Trigonal LaTiFe2Ge2 from first principles

This crystal was derived from LaTiNi2Ge2 (P-3m1; itself a constructed crystal) by replacing Ni by Fe.

How was it computed?
r2SCAN: meta-GGA DFT (VASP), gave the structure
HSE06: hybrid DFT (VASP), at the r2SCAN geometry
PBEsol: plane-wave DFT (GPAW), relaxed for itself
RPA@r2SCAN: random-phase approximation (VASP), at the r2SCAN geometry

Computing times, on virtual CPUs of a shared Intel Xeon server
Method | k-points | One run
r2SCAN (VASP) | 10×10×5 | not given
PBEsol (GPAW) | 10×10×5 | 4 min on 2 CPUs
LAK (VASP) | 10×10×5 | not given
HSE06 (VASP) | 8×8×4 | not given
RPA@r2SCAN (VASP) | n/a | not given
One run is the wall time to compute the 6-atom cell from scratch, at fixed geometry with those k-points, plus any analysis of its bands, orbitals and charges, which differs between methods. HSE06 (VASP) takes its exact exchange from every second k-point along each axis. The RPA's time for a cell covers about twenty starts of its program, on the primitive cell and several k-meshes, which count as one run.

The properties listed below are for a state with no moment on Fe. The RPA's numerical error is about 5 meV per atom in a crystal with a clear gap and 15 in one without, or at times three times that, so it doesn't resolve smaller differences. Its formation energies count from magnetic elements whose own energies can be 0.1 to 0.2 eV per atom off. HSE06 tends to make a metal's bands too wide and its moments too large, so a GGA is often nearer to measurement. The density of states is a broadened average over interpolated bands, and can be 20% or more from the value at the Fermi level itself.

What does the calculation predict?
Property | Method and value
Formation energy (eV/atom) | r2SCAN gives −0.484, PBEsol gives −0.651, RPA@r2SCAN gives −0.572
Volume per atom (Å³) | r2SCAN gives 17.19, PBEsol gives 16.82
Density of states at E_F (states/eV per atom) | r2SCAN gives 0.58, HSE06 gives 0.34, PBEsol gives 0.67

It has no band gap in r2SCAN, and the states at the Fermi level are mainly Fe d. It has none in HSE06 either.

What is known of its stability?
At 0 K, the machine-learned potential SevenNet-l3i5 finds no imaginary vibration in a supercell of 24 atoms.

Where are the atoms?
{"space_group": "P-3m1 (No. 164)", "abc_angstrom": [4.093, 4.093, 7.107], "angles": [90, 90, 120], "sites": [["Ti", "1b", 0, 0, 0.5], ["Fe", "2d", 0.3333, 0.6667, 0.3782], ["Ge", "2d", 0.6667, 0.3333, 0.2878], ["La", "1a", 0, 0, 0]]}